Relaxed structures: P212121 BaSiO3(001) on P42/mnm SnO2(101)

1 cell of BaSiO3(001) on 1 of SnO2(101), with [100] along [010]; the film is strained by +4.0% and +2.8% in the plane and −2.3% along its normal. The learned potential PET-MAD placed the film on the substrate, for up to three pairs of terminations. DFT then relaxed up to 6 Å on each side of the interface, with the rest of the substrate held and the rest of the film rigid, and the same atoms of each slab alone.

The interface (6 Ba, 46 O, 6 Si and 14 Sn atoms), relaxed in r2SCAN+rVV10:
72
Lattice="4.7519 0 0 0 5.7317 0 0 0 50.4" pbc="T T F"
O 0.876 0.989 7.688
O 1.494 3.851 7.686
Sn 2.195 2.227 8.56
Sn 0.182 5.092 8.56
O 3.286 0.513 9.258
O 3.84 3.379 9.261
O 1.455 2.027 10.441
O 0.92 4.892 10.442
Sn 2.407 0.357 11.167
Sn 4.72 3.222 11.168
O 3.825 1.568 11.988
O 3.3 4.433 11.986
O 1.452 0.232 13.015
O 0.923 3.098 13.015
Sn 0 1.436 13.827
Sn 2.376 4.302 13.827
O 3.3 2.64 14.64
O 3.828 5.506 14.64
O 0.923 1.306 15.672
O 1.452 4.172 15.672
Sn 2.376 2.51 16.484
Sn 0 5.376 16.484
O 3.3 0.848 17.297
O 3.828 3.714 17.297
O 1.452 2.38 18.329
O 0.923 5.246 18.329
Sn 2.376 0.718 19.142
Sn 0 3.584 19.142
O 3.828 1.922 19.954
O 3.3 4.788 19.954
O 1.448 0.598 20.983
O 0.92 3.45 20.989
Sn 0.003 1.768 21.798
Sn 2.346 4.691 21.795
O 3.288 3.004 22.484
O 3.808 0.132 22.633
O 0.875 1.651 23.691
O 1.394 4.493 23.664
Sn 2.452 2.803 24.273
Sn 4.659 5.671 24.569
O 3.264 1.275 25.229
O 3.694 4.039 25.282
O 0.836 0.214 26.42
Ba 3.851 2.458 27.357
O 1.396 3.579 27.735
Si 1.428 5.188 27.706
O 2.971 5.632 28.111
O 0.609 0.034 29.052
Si 3.774 0.031 29.566
O 3.508 1.478 30.2
Ba 1.248 2.934 30.455
O 3.526 4.521 30.554
O 1.115 1.665 32.651
Ba 3.391 5.665 32.989
O 1.096 4.268 33.511
Si 0.789 2.72 33.809
O 3.909 2.614 34.168
O 1.534 2.286 35.237
Si 3.166 2.178 35.597
O 3.472 0.631 35.893
Ba 1.015 4.965 36.416
O 3.491 3.232 36.756
O 1.104 0.349 38.72
Ba 3.651 2.089 39.083
O 1.215 3.484 39.685
Si 1.481 5.066 39.901
O 3.109 5.25 40.203
O 0.734 5.501 41.325
Si 3.837 5.557 41.699
O 3.547 1.377 42.015
Ba 1.276 2.835 42.408
O 3.519 4.345 42.678

The strained slab of P212121 BaSiO3(001) alone (6 Ba, 18 O and 6 Si atoms), relaxed in r2SCAN+rVV10:
30
Lattice="4.7519 0 0 0 5.7317 0 0 0 30.24" pbc="T T F"
O 1.155 0.577 7.13
Ba 3.645 2.118 7.428
O 1.18 3.551 7.807
Si 1.471 5.105 8.119
O 3.121 5.159 8.494
O 0.745 5.414 9.612
Si 3.869 5.6 9.915
O 3.602 1.451 10.128
Ba 1.288 2.857 10.744
O 3.495 4.579 11.094
O 1.13 1.705 13.064
Ba 3.406 5.705 13.402
O 1.111 4.308 13.924
Si 0.804 2.76 14.222
O 3.924 2.653 14.581
O 1.549 2.326 15.65
Si 3.181 2.218 16.01
O 3.486 0.67 16.306
Ba 1.03 5.005 16.829
O 3.506 3.271 17.169
O 1.119 0.389 19.133
Ba 3.666 2.128 19.496
O 1.23 3.524 20.098
Si 1.496 5.106 20.314
O 3.124 5.29 20.616
O 0.749 5.54 21.738
Si 3.852 5.596 22.112
O 3.562 1.416 22.428
Ba 1.291 2.875 22.821
O 3.534 4.385 23.091
